Relaxed structures: Fm-3m TiC(100) on P6/mmm NbB2(10-11)

9 cells of TiC(100) on 6 of NbB2(10-11), with [011] along [2-1-1-3]; the film is strained by −0.9% and −4.9% in the plane and +1.5% along its normal. The learned potential PET-MAD placed the film on the substrate, for up to three pairs of terminations. DFT then relaxed up to 6 Å on each side of the interface, with the rest of the substrate held and the rest of the film rigid, and the same atoms of each slab alone.

The interface (72 B, 54 C, 36 Nb and 54 Ti atoms), relaxed in r2SCAN+rVV10:
216
Lattice="-3.0982 -8.5368 0 9.2947 0 0 0 0 38.4" pbc="T T F"
B 0.002 -6.623 7.269
B 3.1 -6.623 7.269
B 6.198 -6.623 7.269
B 1.551 -2.355 7.269
B 4.649 -2.355 7.269
B 7.747 -2.355 7.269
Nb -1.547 -8.415 7.659
Nb 1.551 -8.415 7.659
Nb 4.649 -8.415 7.659
B -1.548 -5.993 7.676
B 1.55 -5.993 7.676
B 4.648 -5.993 7.676
Nb 0.002 -4.146 7.659
Nb 3.1 -4.146 7.659
Nb 6.199 -4.146 7.659
B 0.001 -1.725 7.676
B 3.099 -1.725 7.676
B 6.197 -1.725 7.676
B -1.548 -4.895 9.298
B 1.55 -4.895 9.298
B 4.648 -4.895 9.298
B 0.001 -0.627 9.298
B 3.099 -0.627 9.298
B 6.197 -0.627 9.298
Nb 0.001 -6.731 9.662
Nb 3.099 -6.731 9.662
Nb 6.198 -6.731 9.662
Nb 1.55 -2.463 9.662
Nb 4.649 -2.463 9.662
Nb 7.747 -2.463 9.662
B 0 -4.322 9.991
B 3.098 -4.322 9.991
B 6.197 -4.322 9.991
B 1.549 -0.053 9.991
B 4.647 -0.053 9.991
B 7.746 -0.053 9.991
B -1.549 -7.458 11.388
B 1.549 -7.458 11.388
B 4.647 -7.458 11.388
B 0 -3.189 11.388
B 3.098 -3.189 11.388
B 6.197 -3.189 11.388
Nb -1.548 -5.045 11.737
Nb 1.55 -5.045 11.737
Nb 4.648 -5.045 11.737
Nb 0.001 -0.776 11.737
Nb 3.099 -0.776 11.737
Nb 6.197 -0.776 11.737
B 0 -6.913 12.086
B 3.098 -6.913 12.086
B 6.196 -6.913 12.086
B 1.549 -2.645 12.086
B 4.647 -2.645 12.086
B 7.746 -2.645 12.086
B 0 -5.789 13.477
B 3.098 -5.789 13.477
B 6.196 -5.789 13.477
B 1.549 -1.52 13.477
B 4.647 -1.52 13.477
B 7.746 -1.52 13.477
Nb -1.564 -7.632 13.806
Nb 1.542 -7.634 13.791
Nb 4.637 -7.637 13.801
Nb -0.013 -3.376 13.806
Nb 3.08 -3.369 13.805
Nb 6.189 -3.381 13.81
B -1.551 -5.221 14.175
B 1.55 -5.221 14.175
B 4.647 -5.224 14.177
B 0.002 -0.958 14.173
B 3.095 -0.955 14.155
B 6.202 -0.959 14.162
B -0.011 -8.362 15.502
B 3.095 -8.353 15.52
B 6.19 -8.36 15.541
B 4.631 -4.094 15.545
B 1.54 -4.09 15.561
B 7.736 -4.094 15.573
Nb 3.083 -5.952 15.908
Nb 6.19 -5.952 15.922
Nb -0.01 -5.946 15.889
Nb 1.539 -1.683 15.907
Nb 4.638 -1.693 15.862
Nb 7.748 -1.696 15.909
B -1.562 -7.8 16.249
B 1.542 -7.802 16.221
B 4.656 -7.809 16.259
B 0.007 -3.535 16.297
B 3.095 -3.547 16.299
B 6.162 -3.547 16.286
B -1.497 -6.733 17.695
B 1.527 -6.662 17.654
B 4.674 -6.657 17.715
B 3.163 -2.426 17.733
B 6.168 -2.417 17.667
B 0.045 -2.334 17.706
Nb 0.002 -8.536 17.803
Nb 3.081 -8.519 17.833
Nb 7.712 -4.246 17.949
Nb 6.138 -8.509 17.955
Nb 4.574 -4.312 17.956
Nb 1.505 -4.197 17.983
B 3.086 -6.293 18.425
B 6.301 -6.145 18.415
B 1.686 -1.759 18.392
B 7.743 -1.921 18.456
B 0.087 -6.255 18.642
B 4.784 -1.867 18.628
C 2.244 -0.827 19.815
C 2.989 -7.45 19.943
C 6.784 -5.498 19.876
C 7.801 -2.717 19.951
C 5.801 -8.424 20.244
Ti -1.642 -7.422 20.232
Ti 4.882 -6.524 20.216
Ti 3.166 -2.737 20.235
C 5.051 -1.769 20.248
Ti 1.129 -8.411 20.32
C 0.256 -6.498 20.264
C 4.101 -4.568 20.253
C 1.299 -3.747 20.261
Ti 0.394 -1.83 20.296
Ti 2.174 -5.558 20.43
Ti -0.551 -4.638 20.409
Ti 5.923 -3.626 20.395
Ti 6.999 -0.805 20.377
C 1.109 -8.411 22.409
Ti 5.774 -8.395 22.421
C -1.641 -7.462 22.39
C 4.908 -6.508 22.399
C 5.947 -3.665 22.429
C 3.171 -2.705 22.415
C 0.433 -1.77 22.405
C 6.974 -0.816 22.439
Ti 3.02 -7.457 22.518
Ti 0.239 -6.532 22.466
C 2.165 -5.568 22.461
Ti 6.789 -5.567 22.511
C -0.617 -4.612 22.452
Ti 4.049 -4.619 22.459
Ti 1.298 -3.649 22.479
Ti 7.829 -2.716 22.531
Ti 5.057 -1.756 22.459
Ti 2.309 -0.826 22.494
Ti 1.114 -8.409 24.646
C 5.765 -8.408 24.627
Ti -1.641 -7.463 24.642
C 3.01 -7.462 24.615
C 0.253 -6.513 24.625
Ti 4.905 -6.513 24.64
Ti 2.149 -5.561 24.65
C 6.793 -5.567 24.608
C 4.046 -4.61 24.625
C 1.287 -3.668 24.629
Ti 3.183 -2.72 24.637
C 7.83 -2.714 24.617
Ti 0.427 -1.763 24.646
C 5.072 -1.769 24.623
C 2.317 -0.818 24.603
Ti 6.97 -0.816 24.647
Ti -0.6 -4.619 24.651
Ti 5.928 -3.662 24.654
C 1.117 -8.409 26.827
Ti 5.763 -8.408 26.813
C -1.637 -7.46 26.827
Ti 3.009 -7.459 26.813
Ti 0.255 -6.511 26.813
C 4.904 -6.512 26.827
C 2.15 -5.563 26.827
Ti 6.796 -5.562 26.813
C -0.604 -4.615 26.827
Ti 4.042 -4.614 26.813
Ti 1.288 -3.665 26.813
C 5.937 -3.666 26.827
C 3.183 -2.718 26.827
Ti 7.829 -2.717 26.813
C 0.429 -1.769 26.827
Ti 5.075 -1.768 26.813
Ti 2.321 -0.82 26.813
C 6.97 -0.821 26.827
Ti 1.117 -8.407 28.984
C 5.762 -8.409 29.008
Ti -1.637 -7.458 28.984
C 3.008 -7.46 29.008
C 0.254 -6.512 29.008
Ti 4.904 -6.51 28.984
Ti 2.15 -5.561 28.984
C 6.795 -5.563 29.008
Ti -0.604 -4.613 28.984
C 4.041 -4.615 29.008
C 1.287 -3.666 29.008
Ti 5.937 -3.664 28.984
Ti 3.183 -2.716 28.984
C 7.828 -2.718 29.008
Ti 0.429 -1.767 28.984
C 5.074 -1.769 29.008
C 2.32 -0.821 29.008
Ti 6.97 -0.819 28.984
Ti 5.763 -8.407 31.108
Ti 3.009 -7.459 31.108
Ti 0.255 -6.51 31.108
Ti 6.795 -5.562 31.108
Ti 4.041 -4.613 31.108
Ti 1.287 -3.665 31.108
Ti 7.828 -2.716 31.108
Ti 5.074 -1.768 31.108
Ti 2.32 -0.819 31.108
C 1.116 -8.408 31.221
C -1.638 -7.459 31.221
C 4.903 -6.511 31.221
C 2.149 -5.562 31.221
C -0.605 -4.614 31.221
C 5.936 -3.665 31.221
C 3.182 -2.716 31.221
C 0.428 -1.768 31.221
C 6.968 -0.819 31.221

The strained slab of Fm-3m TiC(100) alone (54 C and 54 Ti atoms), relaxed in r2SCAN+rVV10:
108
Lattice="-3.0982 -8.5368 0 9.2947 0 0 0 0 24" pbc="T T F"
C 5.75 -8.425 6.481
C 2.996 -7.477 6.481
C 0.243 -6.528 6.481
C 6.783 -5.579 6.481
C 4.029 -4.631 6.481
C 1.275 -3.682 6.481
C 7.816 -2.734 6.481
C 5.062 -1.785 6.481
C 2.308 -0.837 6.481
Ti 1.103 -8.425 6.593
Ti -1.651 -7.476 6.593
Ti 4.89 -6.528 6.593
Ti 2.136 -5.579 6.593
Ti -0.618 -4.631 6.593
Ti 5.922 -3.682 6.593
Ti 3.168 -2.734 6.593
Ti 0.415 -1.785 6.593
Ti 6.955 -0.837 6.593
C 1.103 -8.425 8.702
Ti 5.75 -8.425 8.74
C -1.651 -7.477 8.702
Ti 2.997 -7.477 8.74
Ti 0.242 -6.528 8.74
C 4.89 -6.528 8.702
C 2.136 -5.58 8.702
Ti 6.783 -5.58 8.74
C -0.618 -4.631 8.702
Ti 4.029 -4.631 8.74
Ti 1.275 -3.683 8.74
C 5.923 -3.682 8.702
C 3.169 -2.734 8.702
Ti 7.816 -2.734 8.74
C 0.415 -1.786 8.702
Ti 5.062 -1.786 8.74
Ti 2.308 -0.837 8.74
C 6.955 -0.837 8.702
Ti 1.103 -8.426 10.911
C 5.751 -8.425 10.896
Ti -1.651 -7.477 10.911
C 2.997 -7.477 10.896
C 0.243 -6.528 10.896
Ti 4.89 -6.528 10.911
Ti 2.136 -5.58 10.911
C 6.783 -5.58 10.896
Ti -0.618 -4.631 10.911
C 4.029 -4.631 10.896
C 1.275 -3.683 10.896
Ti 5.923 -3.683 10.911
Ti 3.169 -2.734 10.911
C 7.816 -2.734 10.896
Ti 0.415 -1.786 10.911
C 5.062 -1.786 10.896
C 2.308 -0.837 10.896
Ti 6.956 -0.837 10.911
C 1.104 -8.426 13.101
Ti 5.75 -8.425 13.087
C -1.649 -7.478 13.101
Ti 2.996 -7.477 13.087
Ti 0.242 -6.528 13.087
C 4.891 -6.529 13.101
C 2.137 -5.58 13.101
Ti 6.783 -5.58 13.087
C -0.617 -4.632 13.101
Ti 4.029 -4.631 13.087
Ti 1.275 -3.682 13.087
C 5.924 -3.683 13.101
C 3.17 -2.735 13.101
Ti 7.816 -2.734 13.087
C 0.416 -1.786 13.101
Ti 5.062 -1.786 13.087
Ti 2.308 -0.837 13.087
C 6.957 -0.838 13.101
Ti 1.104 -8.424 15.258
C 5.749 -8.426 15.282
Ti -1.65 -7.476 15.258
C 2.995 -7.478 15.282
C 0.241 -6.529 15.282
Ti 4.891 -6.527 15.258
Ti 2.137 -5.579 15.258
C 6.782 -5.58 15.282
Ti -0.617 -4.63 15.258
C 4.028 -4.632 15.282
C 1.274 -3.683 15.282
Ti 5.924 -3.682 15.258
Ti 3.17 -2.733 15.258
C 7.815 -2.735 15.282
Ti 0.416 -1.785 15.258
C 5.061 -1.786 15.282
C 2.307 -0.838 15.282
Ti 6.957 -0.836 15.258
Ti 5.75 -8.425 17.382
Ti 2.996 -7.476 17.382
Ti 0.242 -6.528 17.382
Ti 6.783 -5.579 17.382
Ti 4.029 -4.631 17.382
Ti 1.275 -3.682 17.382
Ti 7.815 -2.733 17.382
Ti 5.061 -1.785 17.382
Ti 2.307 -0.837 17.382
C 1.103 -8.425 17.495
C -1.651 -7.476 17.495
C 4.89 -6.528 17.495
C 2.136 -5.579 17.495
C -0.618 -4.631 17.495
C 5.923 -3.682 17.495
C 3.169 -2.734 17.495
C 0.415 -1.785 17.495
C 6.955 -0.837 17.495
